Relaxed point defects in BiSbSe3 (Pnma)

Each is one defect in a periodic cell, named by the atoms that it adds and removes. Nearby atoms may have rearranged, and its site needn't be the most stable one. Unless it was free, the lattice is the bulk crystal's, which may come from another functional.

One interstitial Sb atom (Bi12Sb13Se36, charge +2, atomic moments summing to 0.6 μB), relaxed in r2SCAN+rVV10:
61
Lattice="0 0 11.582 11.886 0 0 0 12.1957 0" pbc="T T T"
Sb 1.765 7.074 0.398
Sb 2.053 11.073 0.404
Sb 1.801 3.037 0.458
Se 7.45 7.1 0.746
Se 7.372 11.215 0.724
Se 7.372 2.982 0.762
Se 11.211 7.087 1.403
Sb 9.37 0.721 1.54
Se 11.253 3.018 1.476
Se 11.359 11.109 1.536
Bi 5.976 5.091 2.038
Bi 5.768 1.036 2.059
Bi 6.007 9.082 2.136
Se 2.588 0.964 2.188
Se 2.479 5.046 2.187
Se 2.53 9.091 2.196
Se 8.387 5.086 3.584
Se 8.408 9.185 3.61
Bi 0.098 5.087 3.816
Bi 0.127 9.115 3.831
Bi 0.273 0.988 3.866
Se 8.115 1.036 3.886
Se 5.266 7.137 4.31
Se 5.219 3.118 4.405
Se 5.227 11.143 4.442
Se 1.591 3.11 5.095
Se 1.556 7.084 5.093
Se 1.609 11.117 5.109
Sb 7.702 7.12 5.287
Sb 7.598 3.284 5.504
Sb 7.614 11.042 5.515
Se 10.46 0.944 6.336
Sb 4.164 1.058 6.358
Sb 4.079 5.134 6.436
Se 10.384 5.06 6.368
Se 10.401 9.036 6.357
Sb 4.11 9.125 6.391
Se 6.548 5.16 7.327
Se 6.552 9.098 7.35
Se 6.565 1.054 7.367
Bi 11.866 3.024 7.559
Bi 11.858 11.087 7.58
Bi 11.829 7.062 7.675
Se 3.453 3.099 8.118
Se 3.454 11.174 8.091
Se 3.429 7.131 8.181
Se 9.305 3.111 9.096
Se 9.307 11.057 9.08
Se 9.387 7.1 9.304
Bi 5.844 11.231 9.599
Bi 5.867 3.112 9.724
Se 0.819 0.975 9.774
Bi 5.883 7.156 9.826
Se 0.676 9.135 10.03
Se 0.64 5.026 10.054
Sb 10.214 0.987 10.324
Se 4.44 1.066 10.939
Se 4.423 5.139 11.024
Sb 10.119 5.082 11.047
Sb 10.149 9.082 11.016
Se 4.488 9.246 11.037
